Relaxed structures from a DFT study of one CH4 molecule in porous organosilicate glass (SiCOH) with two methyl groups to three Si (modelled as Si27C18O45H54)

They can include metastable forms, forms that only their symmetry keeps from distorting, and reference structures, such as a clean host or a free molecule. Many lattices were held, and may come from another functional. Learned potentials proposed many of the starting structures, and made any amorphous part.

A cell of the film (18 C, 54 H, 45 O and 27 Si atoms), relaxed in r2SCAN+rVV10:
144
Lattice="13.1147 -0.3886 -0.0922 -0.3884 13.3201 0.3641 -0.1153 0.3827 12.5071" pbc="T T T"
O 9.891 -0.248 -0.036
O 3.016 0.983 0.095
C 11.405 3.142 0.104
H 10.83 4.074 0.066
Si 10.808 12.116 0.448
H 11.224 9.698 0.529
C 10.334 10.336 0.513
Si 8.391 -0.139 0.578
O 0.739 4.882 0.685
Si 2.044 10.994 0.702
O 8.125 1.404 1.018
H 11.363 2.759 1.129
Si 2.14 5.551 1.15
O 1.66 9.579 1.346
H 6.496 3.972 1.431
H 9.761 10.136 1.425
H 8.198 4.469 1.456
Si 3.086 0.353 1.573
H 3.364 3.546 1.848
O 1.749 6.975 1.811
O 2.461 12.067 1.843
O 11.647 12.494 1.798
C 7.416 3.956 2.024
O 4.55 0.652 2.176
H 4.421 8.484 2.207
C 3.051 4.478 2.332
O 7.941 12.225 2.261
Si 7.915 2.229 2.402
Si 1.997 8.432 2.442
H 6.614 9.477 2.385
O 1.979 1.047 2.521
H 3.951 4.978 2.707
H 7.238 4.521 2.944
C 3.727 8.621 3.043
H 2.414 4.212 3.182
O 12.639 10.485 3.182
O 6.771 1.487 3.3
O 9.293 2.181 3.26
H 8.107 9.315 3.324
C 7.098 9.74 3.329
Si 11.864 11.907 3.286
Si 5.564 0.429 3.415
H 3.896 9.622 3.456
Si 7.202 11.561 3.549
O 0.901 8.622 3.631
O 5.72 12.225 3.704
H 3.984 7.883 3.811
Si 1.209 1.071 3.939
H 11.378 6.362 3.95
O 10.458 11.669 4.036
H 6.537 9.269 4.142
O 0.605 2.54 4.229
O -0.392 13.329 4.27
Si 0.255 9.914 4.354
H 9.927 7.069 4.69
O 4.831 0.702 4.823
Si 9.86 2.041 4.778
O 11.259 2.859 4.839
C 10.867 6.549 4.9
O 8.027 11.923 4.904
O 10.184 0.487 5.118
O 2.21 0.691 5.142
O 1.425 10.774 5.067
H 2.867 6.171 5.244
Si 12.795 2.757 5.348
H 10.635 5.575 5.342
O 12.297 8.993 5.344
Si 9.58 12.211 5.302
O 0.175 4.667 5.696
Si 3.626 0.319 5.838
H 8.458 3.785 5.795
H 7.704 2.189 5.938
C 8.656 2.726 5.993
Si 11.935 7.549 6.009
H 3.627 8.934 6.096
C 2.715 5.764 6.249
H 3.116 4.744 6.256
O 0.234 7.187 6.436
Si 2.159 10.85 6.516
O 3.268 12.033 6.459
H 12.662 0.7 6.709
Si 0.921 5.73 6.658
H 9.905 10.27 6.771
C 12.947 1.743 6.882
C 2.982 9.257 6.92
C 10.052 11.351 6.854
H 9.038 2.643 7.016
H 3.297 6.362 6.955
H 2.23 8.482 7.09
H 11.111 11.521 7.078
H 3.773 2.305 7.282
C 3.819 1.221 7.424
H 0.86 2.137 7.353
O 11.181 7.869 7.416
O 1.008 11.234 7.611
H 12.305 2.144 7.674
H 9.464 11.719 7.701
H 3.595 9.349 7.819
H 4.781 0.984 7.89
H 3.025 0.935 8.122
O 0.697 5.298 8.216
Si 11.675 8.013 8.961
H 4.572 7.212 9.08
O -0.189 9.434 9.133
Si 0.687 10.779 9.127
H 5.126 9.804 9.251
H 2.374 3.482 9.536
O 12.207 6.563 9.467
H 4.401 5.534 9.605
Si 0.369 5.969 9.656
H 9.974 9.587 9.731
H 5.062 11.492 9.779
H 9.402 7.912 9.852
O 2.099 10.524 9.866
O -0.133 11.962 9.869
H 3.822 2.56 9.995
C 4.484 6.566 9.959
C 10.267 8.566 9.996
O 1.652 6.829 10.14
C 4.952 10.455 10.111
C 2.951 3.096 10.382
H 5.411 6.654 10.534
O 1.275 0.798 10.591
O 0.019 4.774 10.67
H 5.74 10.25 10.842
Si 3.308 10.174 10.886
H 7.043 0.407 10.974
H 3.312 3.943 10.975
Si 3.026 7.061 10.973
H 10.534 8.549 11.056
Si -0.028 12.815 11.237
O 3.147 8.633 11.371
Si 1.935 2.012 11.459
O 11.611 12.839 11.651
H 6.854 12.042 11.836
H 10.8 2.791 11.963
O 0.748 2.807 12.22
Si -0.09 4.2 12.194
H 9.601 10.433 12.163
O 3.173 11.153 12.186
C 6.641 13.052 12.2
O 2.971 6.194 12.346
O 0.639 11.904 12.398
H 5.628 13.054 12.616

A cell of the film with one added CH4 (19 C, 58 H, 45 O and 27 Si atoms), relaxed in r2SCAN+rVV10:
149
Lattice="13.2797 -0.2623 0.3669 -0.2554 13.3476 0.0317 0.3638 0.0324 12.6453" pbc="T T T"
Si 6.656 3.277 0.301
O 3.385 0.443 0.53
O 10.128 1.548 0.454
O 8.246 3.381 0.552
O 4.196 6.498 0.622
O 5.042 8.976 0.639
Si 3.723 8.038 0.715
O 6.712 10.978 0.742
Si 11.988 4.658 0.985
Si 12.088 12.327 1.03
Si 7.436 12.368 1.09
O 11.685 8.319 1.194
Si 9.53 2.765 1.322
H 1.362 2.493 1.36
O 6.584 0.095 1.547
O 10.649 3.899 1.504
O 5.95 2.642 1.613
H 12.527 1.303 1.717
H 0.635 5.959 1.716
O 12.014 10.882 1.75
H 2.902 3.257 1.759
Si 3.044 0.848 2.064
C 2.198 2.475 2.066
O 2.939 8.236 2.101
O 0.572 9.359 2.072
C 12.37 0.345 2.222
Si 12.275 9.38 2.257
O 8.525 12.127 2.259
C 12.996 5.204 2.422
Si 5.963 1.271 2.47
H 11.406 0.398 2.74
H 0.002 4.619 2.686
O 9.108 2.22 2.778
O 1.929 13.027 2.822
O 4.455 0.919 2.895
H 13.162 0.196 2.959
H 12.431 5.916 3.034
Si 1.881 9.085 2.992
H 1.82 2.73 3.06
O 2.576 10.51 3.365
O 11.518 9.151 3.668
O 6.831 1.44 3.823
Si 8.58 11.992 3.885
Si 2.069 11.915 4.006
Si 8.428 1.624 4.124
H 6.928 10.194 4.129
H 6.154 11.778 4.159
H 1.025 7.167 4.262
O 9.883 11.13 4.266
O 9.046 0.152 4.448
C 1.452 8.143 4.512
C 7.029 11.217 4.506
O 0.57 11.679 4.585
H 11.693 0 4.871
H 8.857 8.211 4.863
Si 10.678 9.848 4.87
H 4.247 12.485 5.002
H 2.338 7.978 5.132
H 0.715 8.694 5.106
C 3.211 12.451 5.346
H 8.214 3.711 5.369
C 8.688 2.742 5.55
C 9.539 8.617 5.616
H 6.996 11.188 5.599
H 3.21 0.104 5.675
H 9.754 2.909 5.728
C 12.162 -0.065 5.854
H 12.88 0.759 5.945
H 10.103 7.782 6.042
O 11.699 10.409 6.009
Si 12.741 11.657 6.113
H 3.145 11.758 6.191
H 8.942 9.064 6.417
H 8.254 2.313 6.458
H 11.385 0.079 6.608
O 0.187 11.845 7.205
H 8.733 12.685 7.203
H 1.827 1.323 7.421
H 9.741 11.28 7.638
H 11.725 2.8 7.837
H 10.23 1.859 7.938
H 3.033 3.831 8.044
C 8.911 11.914 7.957
H 8.009 11.31 8.078
H 2.938 0.156 8.166
C 1.978 0.666 8.284
H 6.228 0.79 8.288
C 10.982 2.392 8.529
H 4.48 4.725 8.515
Si 0.331 12.821 8.498
H 6.99 2.359 8.607
H 0.354 4.694 8.636
C 3.459 4.475 8.821
H 2.881 5.403 8.842
H 1.184 8.959 8.924
H 9.164 12.379 8.911
O 12.457 0.007 8.999
C 6.775 1.374 9.035
H 10.479 3.226 9.028
H 7.731 0.877 9.232
H 2.045 1.287 9.182
H 2.39 7.683 9.171
H 2.879 9.383 9.177
C 2.088 8.688 9.481
Si 11.722 1.236 9.754
O 0.561 11.876 9.8
H 6.236 5.943 9.902
C 13.327 4.674 10.025
H 12.262 4.926 10.011
H 0.587 5.835 9.977
H 4.961 7.147 10.173
H 11.49 7.678 10.162
H 5.423 9.781 10.223
O 4.4 2.3 10.351
H 6.463 11.212 10.375
Si 3.447 3.608 10.451
Si 5.824 1.555 10.594
O 10.507 0.627 10.654
O 12.809 1.957 10.727
C 5.772 6.59 10.654
H 7.13 9.601 10.668
O 1.944 3.135 10.839
Si 0.366 3.536 10.82
C 6.241 10.226 10.797
H 11.61 9.274 10.925
H 6.528 7.309 10.981
C 11.328 8.228 11.094
O 2.777 12.428 11.085
O 5.471 0.088 11.209
Si 1.281 11.825 11.242
H 10.258 8.205 11.324
Si 1.793 8.786 11.297
O 6.729 2.396 11.649
O 4.009 4.562 11.64
O 1.324 10.284 11.718
O 0.623 7.758 11.758
Si 5.176 5.6 12.09
O 3.159 8.411 12.078
Si 3.999 12.785 12.087
Si 10.317 0.243 12.209
O 0.495 12.68 12.358
O 8.571 12.981 12.434
Si 12.304 7.509 12.475
Si 5.801 10.412 12.576
O 13.201 3.66 12.698
O 6.433 4.787 12.718
O 11.877 5.961 12.729
O 11.16 12.5 12.688
O 4.531 11.419 12.763

A cell of the film with one added CH4 (19 C, 58 H, 45 O and 27 Si atoms), relaxed in r2SCAN+rVV10:
149
Lattice="13.2797 -0.2623 0.3669 -0.2554 13.3476 0.0317 0.3638 0.0324 12.6453" pbc="T T T"
Si 6.667 3.289 0.292
O 10.14 1.559 0.435
O 3.371 0.472 0.53
O 8.257 3.391 0.548
O 4.2 6.512 0.614
O 5.023 8.997 0.626
Si 3.712 8.048 0.707
O 6.711 10.986 0.701
Si 11.998 4.68 0.965
Si 12.091 12.335 1.033
Si 7.446 12.364 1.073
O 11.668 8.332 1.166
Si 9.546 2.774 1.307
H 1.364 2.516 1.41
O 6.603 0.093 1.543
O 10.668 3.906 1.485
O 5.956 2.638 1.593
H 12.525 1.307 1.728
H 0.63 6.008 1.694
O 12.015 10.888 1.749
H 2.91 3.275 1.795
Si 3.051 0.861 2.073
C 2.21 2.491 2.104
O 2.934 8.243 2.097
O 0.558 9.343 2.053
C 12.366 0.347 2.23
Si 12.263 9.378 2.24
O 8.529 12.099 2.243
C 12.996 5.244 2.401
Si 5.976 1.273 2.458
H 11.401 0.4 2.745
H 0.013 4.665 2.668
O 9.131 2.224 2.763
O 1.935 13.038 2.824
O 4.471 0.916 2.889
H 13.156 0.197 2.969
H 12.423 5.952 3.01
Si 1.863 9.083 2.982
H 1.846 2.735 3.107
O 2.542 10.514 3.36
O 11.505 9.14 3.649
O 6.847 1.456 3.807
Si 8.581 11.984 3.871
Si 2.057 11.923 4.006
Si 8.446 1.626 4.106
H 6.909 10.204 4.131
H 6.156 11.798 4.16
H 1.02 7.159 4.254
O 9.878 11.119 4.272
O 9.052 0.148 4.42
C 1.435 8.14 4.502
C 7.025 11.227 4.503
O 0.554 11.72 4.589
H 11.672 -0.006 4.877
H 8.857 8.189 4.858
Si 10.676 9.831 4.863
H 4.251 12.424 4.991
H 2.321 7.988 5.127
H 0.69 8.687 5.091
H 8.279 3.723 5.342
C 3.217 12.433 5.34
C 8.72 2.74 5.532
C 9.537 8.6 5.61
H 6.998 11.201 5.597
H 3.255 0.097 5.661
H 9.79 2.876 5.718
C 12.087 -0.094 5.881
H 10.099 7.768 6.046
O 11.708 10.381 5.996
H 12.757 0.756 6.053
Si 12.718 11.652 6.119
H 3.131 11.749 6.192
H 8.266 2.329 6.438
H 8.938 9.055 6.405
H 11.261 -0.02 6.594
O 0.167 11.843 7.21
H 1.871 1.3 7.379
H 10.243 1.892 7.933
H 11.724 2.856 7.856
H 3.043 3.866 8.027
H 2.959 0.128 8.15
H 8.969 11.534 8.216
C 2.006 0.654 8.255
H 6.245 0.768 8.292
C 10.983 2.426 8.537
H 4.49 4.76 8.499
Si 0.338 12.838 8.486
H 7.074 2.304 8.606
H 0.378 4.707 8.62
H 10.593 11.021 8.739
C 3.47 4.506 8.805
H 2.889 5.432 8.834
H 1.197 8.984 8.902
H 9.222 9.891 8.868
C 9.525 10.937 8.944
O 12.481 0.053 8.973
C 6.807 1.335 9.04
H 10.465 3.246 9.045
H 2.079 1.289 9.143
H 2.417 7.721 9.153
H 2.884 9.428 9.172
H 7.736 0.798 9.261
C 2.099 8.721 9.465
Si 11.734 1.263 9.747
O 0.552 11.91 9.803
H 6.243 5.967 9.893
H 9.315 11.308 9.949
C 13.35 4.69 10.008
H 12.284 4.939 9.992
H 0.608 5.852 9.957
H 11.418 7.692 10.142
H 4.994 7.19 10.191
H 5.348 9.792 10.219
O 4.427 2.326 10.314
H 6.4 11.217 10.335
Si 3.467 3.628 10.43
O 10.526 0.631 10.641
Si 5.84 1.567 10.584
H 7.062 9.606 10.627
O 12.819 1.979 10.726
C 5.797 6.612 10.658
O 1.965 3.147 10.819
Si 0.388 3.555 10.807
C 6.18 10.237 10.772
H 11.564 9.286 10.902
H 6.57 7.312 10.989
C 11.281 8.242 11.079
O 2.776 12.455 11.081
O 5.469 0.115 11.22
Si 1.281 11.849 11.241
H 10.216 8.228 11.331
Si 1.784 8.806 11.279
O 6.746 2.419 11.63
O 4.029 4.576 11.624
O 0.596 7.786 11.713
O 1.327 10.305 11.708
Si 5.191 5.616 12.086
O 3.136 8.408 12.075
Si 3.991 12.813 12.091
Si 10.331 0.251 12.196
Si 12.281 7.524 12.444
O 0.503 12.695 12.369
O 8.585 12.986 12.422
Si 5.779 10.431 12.559
O 13.229 3.69 12.686
O 6.442 4.8 12.721
O 11.871 5.972 12.701
O 11.17 12.508 12.683
O 4.521 11.448 12.772

A cell of the film with one added CH4 (19 C, 58 H, 45 O and 27 Si atoms), relaxed in r2SCAN+rVV10:
149
Lattice="13.2797 -0.2623 0.3669 -0.2554 13.3476 0.0317 0.3638 0.0324 12.6453" pbc="T T T"
Si 6.66 3.306 0.298
O 10.134 1.589 0.417
O 3.372 0.494 0.528
O 8.251 3.422 0.546
O 4.197 6.533 0.619
H 8.54 6.643 0.581
Si 3.707 8.067 0.715
O 5.015 9.02 0.653
O 6.71 11.006 0.707
H 8.285 8.394 0.87
Si 11.994 4.687 0.97
Si 12.08 12.356 1.021
O 11.666 8.36 1.137
Si 7.44 12.389 1.075
Si 9.537 2.794 1.302
C 8.29 7.402 1.326
H 1.357 2.534 1.406
O 10.658 3.925 1.494
O 6.592 0.109 1.555
O 5.957 2.656 1.603
H 12.524 1.33 1.71
H 0.629 6.011 1.702
H 7.301 7.189 1.736
O 12.001 10.912 1.742
H 2.902 3.294 1.792
O 0.543 9.367 2.05
Si 3.046 0.881 2.071
C 2.202 2.509 2.1
H 9.041 7.379 2.118
O 2.912 8.251 2.097
C 12.363 0.372 2.214
Si 12.249 9.4 2.224
O 8.531 12.125 2.237
C 12.995 5.247 2.407
Si 5.969 1.292 2.468
H 11.399 0.428 2.73
O 9.116 2.227 2.749
H 0.009 4.666 2.672
O 1.93 13.055 2.816
O 4.461 0.94 2.894
H 13.153 0.22 2.953
H 12.422 5.954 3.016
Si 1.847 9.101 2.979
H 1.837 2.754 3.103
O 2.536 10.528 3.351
O 11.479 9.151 3.625
O 6.838 1.476 3.819
Si 8.572 12.002 3.865
Si 2.05 11.938 3.997
Si 8.44 1.643 4.104
H 6.917 10.21 4.099
H 6.142 11.793 4.125
H 0.992 7.183 4.251
O 9.865 11.134 4.271
O 9.04 0.163 4.423
C 1.411 8.162 4.5
C 7.014 11.233 4.478
O 0.547 11.73 4.574
Si 10.664 9.842 4.849
H 11.671 0.01 4.865
H 8.82 8.224 4.863
H 4.24 12.456 4.988
H 2.294 8.005 5.127
H 0.667 8.712 5.087
H 8.317 3.761 5.311
C 3.205 12.45 5.335
C 8.735 2.77 5.516
C 9.533 8.605 5.601
H 6.973 11.202 5.571
H 3.23 0.11 5.661
H 9.807 2.886 5.7
C 12.089 -0.081 5.868
H 12.77 0.763 6.033
H 10.101 7.755 5.991
O 11.701 10.391 5.979
Si 12.712 11.661 6.106
H 3.124 11.761 6.182
H 8.271 2.383 6.427
H 8.969 9.041 6.431
H 11.268 0.006 6.583
O 0.164 11.853 7.196
H 1.841 1.324 7.375
H 10.26 1.914 7.916
H 11.752 2.86 7.853
H 3.042 3.873 8.027
H 2.944 0.159 8.134
C 1.986 0.675 8.246
H 6.233 0.811 8.286
C 11.001 2.438 8.527
H 4.479 4.78 8.504
Si 0.331 12.842 8.477
H 7.056 2.347 8.615
H 0.365 4.708 8.625
C 3.46 4.518 8.806
H 2.872 5.44 8.83
H 1.206 8.992 8.9
O 12.467 0.044 8.979
C 6.795 1.372 9.039
H 10.488 3.263 9.032
H 2.056 1.306 9.138
H 2.425 7.73 9.156
H 2.892 9.436 9.174
H 7.728 0.838 9.25
C 2.106 8.73 9.466
Si 11.731 1.267 9.743
O 0.564 11.91 9.787
H 6.274 5.983 9.916
C 13.337 4.693 10.013
H 12.271 4.942 9.997
H 0.596 5.855 9.961
H 11.478 7.654 10.115
H 5.027 7.216 10.191
H 5.341 9.792 10.238
O 4.42 2.346 10.326
H 6.391 11.22 10.347
Si 3.457 3.647 10.435
O 10.511 0.647 10.63
Si 5.833 1.587 10.588
H 7.056 9.609 10.647
O 12.818 1.977 10.726
C 5.816 6.63 10.673
O 1.957 3.161 10.826
Si 0.377 3.558 10.812
C 6.175 10.241 10.788
H 11.583 9.262 10.853
H 6.588 7.321 11.024
C 11.309 8.217 11.039
O 2.773 12.466 11.085
O 5.464 0.13 11.216
Si 1.278 11.857 11.233
H 10.239 8.187 11.267
Si 1.789 8.817 11.279
O 6.74 2.432 11.639
O 4.016 4.605 11.621
O 0.61 7.789 11.718
O 1.322 10.314 11.704
Si 5.184 5.636 12.09
O 3.146 8.434 12.074
Si 3.988 12.831 12.091
Si 10.317 0.276 12.188
Si 12.29 7.53 12.432
O 0.488 12.707 12.35
O 8.569 13.02 12.424
Si 5.776 10.448 12.574
O 13.215 3.689 12.69
O 6.427 4.812 12.729
O 11.877 5.982 12.705
O 11.155 12.532 12.676
O 4.52 11.469 12.778

A cell of the film with one added CH4 (19 C, 58 H, 45 O and 27 Si atoms), relaxed in r2SCAN+rVV10:
149
Lattice="13.2797 -0.2623 0.3669 -0.2554 13.3476 0.0317 0.3638 0.0324 12.6453" pbc="T T T"
Si 6.652 3.306 0.32
O 10.115 1.579 0.416
O 3.377 0.483 0.543
O 8.235 3.412 0.605
O 4.192 6.521 0.615
Si 3.713 8.059 0.71
O 5.028 9.006 0.661
O 6.705 11.008 0.737
Si 12.016 4.655 0.971
Si 12.075 12.345 1
Si 7.44 12.394 1.079
O 11.675 8.329 1.15
Si 9.541 2.78 1.32
H 1.372 2.53 1.424
O 6.6 0.131 1.539
O 10.669 3.908 1.485
O 5.92 2.665 1.615
H 12.523 1.312 1.708
H 0.67 5.936 1.713
O 11.986 10.894 1.707
H 2.919 3.283 1.817
O 0.547 9.378 2.046
Si 3.053 0.868 2.086
C 2.215 2.5 2.12
O 2.908 8.245 2.086
C 12.36 0.351 2.205
Si 12.251 9.394 2.219
O 8.53 12.149 2.247
C 13.02 5.197 2.412
Si 5.968 1.294 2.471
H 11.397 0.404 2.722
H 0.006 4.614 2.686
O 9.159 2.211 2.777
O 1.932 13.044 2.828
H 13.152 0.191 2.941
O 4.47 0.917 2.91
H 12.458 5.922 3.011
Si 1.849 9.096 2.973
H 1.848 2.742 3.123
O 2.547 10.516 3.356
O 11.486 9.16 3.624
O 6.852 1.48 3.811
Si 8.565 12.004 3.875
Si 2.051 11.921 4.004
Si 8.451 1.638 4.119
H 6.886 10.226 4.1
H 6.135 11.821 4.131
H 0.99 7.172 4.237
O 9.85 11.121 4.273
O 9.04 0.157 4.453
C 1.409 8.151 4.489
C 6.999 11.247 4.48
O 0.544 11.704 4.57
Si 10.661 9.836 4.849
H 11.687 0.008 4.866
H 8.84 8.191 4.857
H 4.232 12.434 5.016
H 2.291 7.991 5.117
H 0.665 8.699 5.077
H 8.29 3.756 5.315
C 3.193 12.433 5.353
C 8.723 2.774 5.529
C 9.544 8.584 5.597
H 6.958 11.214 5.573
H 3.218 0.095 5.672
H 9.792 2.909 5.719
C 12.104 -0.088 5.869
H 12.789 0.752 6.037
H 10.124 7.742 5.987
O 11.691 10.387 5.984
Si 12.715 11.648 6.105
H 3.1 11.747 6.201
H 8.261 2.387 6.441
H 8.972 9.01 6.426
H 11.282 0.001 6.583
O 0.173 11.836 7.192
H 1.822 1.321 7.377
H 11.818 2.765 7.79
H 10.289 1.884 7.88
H 3.042 3.853 8.04
H 2.936 0.16 8.125
C 1.976 0.668 8.244
H 6.291 0.764 8.326
C 11.047 2.402 8.476
H 4.494 4.741 8.508
Si 0.334 12.819 8.478
H 7.086 2.319 8.634
H 0.401 4.688 8.623
C 3.473 4.494 8.817
H 2.897 5.423 8.843
H 10.567 3.266 8.945
H 1.191 8.991 8.908
O 12.46 -0.003 9
H 2.046 1.294 9.139
C 6.835 1.348 9.074
H 2.413 7.728 9.146
H 2.881 9.434 9.16
H 7.775 0.832 9.305
C 2.099 8.728 9.461
H 9.327 5.672 9.568
Si 11.733 1.247 9.731
O 0.592 11.883 9.78
H 6.226 5.954 9.895
C 13.367 4.672 10.01
H 12.304 4.933 9.983
H 0.632 5.829 9.965
H 11.481 7.623 10.129
H 4.944 7.151 10.169
O 4.44 2.323 10.328
H 8.633 4.188 10.286
H 5.369 9.783 10.252
Si 3.468 3.617 10.442
H 6.406 11.221 10.367
C 9.181 5.11 10.493
O 10.496 0.663 10.619
Si 5.853 1.571 10.609
C 5.762 6.603 10.645
O 12.82 1.959 10.713
H 7.084 9.617 10.672
O 1.968 3.123 10.823
Si 0.39 3.53 10.805
C 6.195 10.24 10.807
H 10.146 4.867 10.939
H 11.599 9.235 10.859
H 6.517 7.329 10.96
C 11.323 8.192 11.051
O 2.785 12.466 11.091
O 5.481 0.117 11.241
H 8.616 5.709 11.207
Si 1.293 11.848 11.232
H 10.255 8.167 11.288
Si 1.804 8.813 11.278
O 4.016 4.568 11.641
O 6.749 2.426 11.661
O 0.632 7.783 11.729
O 1.34 10.309 11.713
Si 5.174 5.618 12.089
O 3.169 8.431 12.059
Si 3.996 12.821 12.107
Si 10.309 0.273 12.174
O 0.489 12.7 12.337
Si 12.313 7.509 12.441
O 8.569 13 12.415
Si 5.782 10.441 12.591
O 11.157 12.534 12.649
O 13.226 3.655 12.685
O 6.433 4.816 12.729
O 11.913 5.958 12.711
O 4.518 11.453 12.79

A cell of the film with one added CH4 (19 C, 58 H, 45 O and 27 Si atoms), relaxed in r2SCAN+rVV10:
149
Lattice="13.2797 -0.2623 0.3669 -0.2554 13.3476 0.0317 0.3638 0.0324 12.6453" pbc="T T T"
Si 6.706 3.253 0.291
O 10.182 1.528 0.43
O 3.423 0.434 0.533
O 8.298 3.36 0.536
O 4.234 6.474 0.603
O 5.069 8.958 0.628
Si 3.755 8.013 0.695
O 6.753 10.95 0.703
Si 12.043 4.632 0.962
Si 12.123 12.296 1.025
Si 7.477 12.334 1.077
O 11.709 8.296 1.155
Si 9.584 2.743 1.301
H 1.4 2.482 1.401
O 10.706 3.873 1.487
O 6.623 0.051 1.551
O 6.005 2.602 1.597
H 12.568 1.269 1.71
H 0.701 5.93 1.677
O 12.05 10.85 1.745
H 2.945 3.243 1.787
Si 3.09 0.83 2.072
C 2.245 2.458 2.096
O 2.967 8.207 2.079
O 0.59 9.307 2.058
C 12.409 0.313 2.218
Si 12.297 9.34 2.236
O 8.561 12.076 2.246
C 13.057 5.188 2.391
Si 6.013 1.239 2.465
H 11.446 0.371 2.736
H 0.057 4.611 2.668
O 9.161 2.195 2.755
O 1.971 13.008 2.822
O 4.504 0.895 2.896
H 13.201 0.164 2.954
H 12.501 5.914 2.993
Si 1.906 9.05 2.971
H 1.879 2.704 3.098
O 2.589 10.482 3.338
O 11.529 9.098 3.641
O 6.886 1.418 3.813
Si 8.624 11.964 3.874
Si 2.095 11.883 3.995
Si 8.485 1.601 4.105
H 1.128 7.106 4.25
H 6.953 10.185 4.165
H 6.202 11.781 4.174
O 9.924 11.097 4.261
O 9.102 0.128 4.421
C 1.499 8.106 4.496
C 7.072 11.214 4.521
O 0.593 11.662 4.572
H 8.855 8.196 4.844
H 11.727 -0.044 4.859
Si 10.706 9.801 4.853
H 4.281 12.417 4.985
H 2.383 7.992 5.131
H 0.726 8.625 5.075
H 8.368 3.722 5.313
H 11.471 4.701 5.307
C 3.248 12.394 5.336
C 8.758 2.722 5.526
C 9.543 8.589 5.599
H 7.049 11.205 5.615
H 3.263 0.048 5.673
H 12.111 6.318 5.686
H 9.824 2.814 5.75
C 12.148 -0.13 5.861
H 12.832 0.713 6.017
H 10.086 7.744 6.032
O 11.741 10.343 5.989
C 11.957 5.309 6.072
Si 12.762 11.608 6.105
H 3.179 11.695 6.176
H 12.924 4.871 6.327
H 8.255 2.341 6.42
H 8.953 9.053 6.395
H 11.329 -0.035 6.578
H 11.328 5.348 6.964
O 0.216 11.802 7.194
H 1.86 1.288 7.37
H 11.762 2.783 7.832
H 10.269 1.841 7.931
H 3.077 3.822 8.025
H 2.978 0.131 8.123
C 2.016 0.639 8.24
H 6.282 0.764 8.278
C 11.022 2.369 8.524
H 4.521 4.721 8.496
Si 0.372 12.794 8.475
H 7.095 2.304 8.614
H 0.404 4.653 8.611
C 3.502 4.463 8.804
H 2.918 5.388 8.833
H 1.226 8.953 8.899
O 12.501 -0.016 8.975
C 6.84 1.325 9.034
H 10.519 3.201 9.028
H 2.086 1.269 9.132
H 2.444 7.686 9.138
H 7.777 0.796 9.243
H 2.916 9.391 9.158
C 2.132 8.686 9.455
Si 11.765 1.207 9.74
O 0.611 11.864 9.786
H 0.631 5.802 9.946
H 6.306 5.906 9.901
C 13.375 4.637 9.999
H 12.309 4.884 9.981
H 11.5 7.623 10.13
H 5.045 7.127 10.164
H 5.394 9.744 10.224
O 4.457 2.281 10.314
H 6.441 11.173 10.335
Si 3.499 3.585 10.428
O 10.554 0.589 10.639
Si 5.875 1.532 10.582
H 7.11 9.563 10.63
O 12.858 1.923 10.712
C 5.844 6.558 10.65
O 1.997 3.106 10.817
Si 0.417 3.503 10.798
C 6.227 10.193 10.773
H 11.62 9.225 10.878
H 6.608 7.266 10.986
C 11.344 8.18 11.059
O 2.816 12.423 11.084
O 5.513 0.076 11.216
Si 1.323 11.81 11.232
H 10.277 8.153 11.299
Si 1.831 8.77 11.271
O 6.776 2.385 11.63
O 4.065 4.532 11.621
O 0.653 7.746 11.719
O 1.371 10.267 11.703
Si 5.226 5.573 12.081
O 3.193 8.381 12.055
Si 4.035 12.776 12.09
Si 10.361 0.217 12.196
Si 12.335 7.48 12.44
O 0.529 12.653 12.351
O 8.611 12.968 12.43
Si 5.825 10.393 12.559
O 13.255 3.632 12.677
O 6.476 4.763 12.727
O 11.926 5.929 12.7
O 11.194 12.469 12.685
O 4.565 11.408 12.766
